Relaxed structures: Zn0.25Cd0.75Se/MgSe0.5Te0.5 on GaSb(001)

Each layer is strained to the substrate's lattice, and an alloy is one quasirandom cell.

A superlattice of the two layers (Cd17Mg24Se38Te10Zn7), relaxed in r2SCAN:
96
Lattice="8.6394 0 0 0 8.6394 0 0 0 36.3258" pbc="T T T"
Cd 0.057 4.326 0.58
Cd 4.254 4.252 0.649
Zn 0.031 0.019 0.66
Cd 4.28 0.055 0.703
Se 6.601 -0.001 2.024
Se 6.494 4.32 2.065
Se 2.034 0.006 2.18
Se 2.136 4.313 2.255
Zn 2.116 2.148 3.541
Zn 2.145 6.489 3.544
Cd 6.506 2.149 3.558
Cd 6.5 6.49 3.577
Se 4.194 2.152 4.907
Se 0.115 2.164 4.974
Se 0.136 6.474 4.992
Se 4.191 6.482 4.954
Cd 0.071 0.013 6.517
Cd 4.253 0.02 6.496
Cd 0.06 4.305 6.534
Cd 4.247 4.293 6.509
Se 6.478 4.319 8
Se 6.479 8.638 7.963
Se 2.168 0.118 8.136
Se 2.152 4.206 8.167
Cd 6.518 2.139 9.549
Cd 2.144 6.496 9.544
Cd 6.52 6.498 9.545
Zn 2.153 2.148 9.559
Se 4.211 2.164 10.931
Se 0.137 2.052 11.026
Se 4.323 6.474 11.033
Se 0.025 6.59 11.134
Zn 0.088 0.029 12.507
Cd 4.236 0.027 12.513
Cd 0.076 4.291 12.51
Cd 4.24 4.29 12.526
Se 6.595 0.028 13.783
Se 6.481 4.308 13.94
Se 2.052 0.008 14.063
Se 2.155 4.322 14.176
Zn 2.146 2.142 15.437
Cd 6.48 2.108 15.404
Zn 2.135 6.507 15.446
Cd 6.499 6.544 15.368
Se 0.094 2.134 16.838
Se 4.215 2.117 16.828
Se 4.228 6.526 16.81
Se 0.088 6.51 16.856
Mg 4.372 4.326 18.196
Mg 8.585 4.304 18.207
Mg 0.037 0.022 18.309
Mg 4.275 8.635 18.328
Se 6.487 0.019 19.705
Se 6.481 4.298 19.704
Se 2.143 0.022 19.808
Te 2.155 4.3 19.846
Mg 6.571 6.484 21.13
Mg 6.479 2.151 21.215
Mg 2.056 6.612 21.341
Mg 2.154 2.026 21.422
Se 4.379 2.107 22.766
Se 8.572 2.112 22.766
Te 4.381 6.524 22.826
Se 8.567 6.523 22.781
Mg 8.616 4.312 24.161
Mg 8.505 0.005 24.299
Mg 4.332 4.177 24.296
Mg 4.45 0.138 24.439
Te 2.117 0.046 25.943
Te 2.114 4.276 25.933
Se 6.522 0.042 25.96
Te 6.519 4.271 25.964
Mg 6.47 6.597 27.475
Mg 6.603 2.032 27.609
Mg 2.161 6.477 27.603
Mg 2.042 2.165 27.734
Se 8.596 2.119 29.247
Te 4.366 2.132 29.261
Te 4.362 6.506 29.275
Te 8.59 6.512 29.252
Mg 8.492 4.192 30.772
Mg 8.63 0.122 30.884
Mg 4.337 0.008 31.036
Mg 4.466 4.312 30.958
Se 6.539 0.045 32.426
Se 2.112 0.052 32.377
Te 2.09 4.276 32.4
Se 6.554 4.273 32.483
Mg 6.664 6.508 33.836
Mg 1.988 6.613 33.876
Mg 2.135 2.034 34.028
Mg 6.524 2.126 33.987
Te 4.325 6.495 35.318
Se 4.328 2.132 35.37
Se 0.012 2.03 35.501
Se 0.005 6.624 35.497
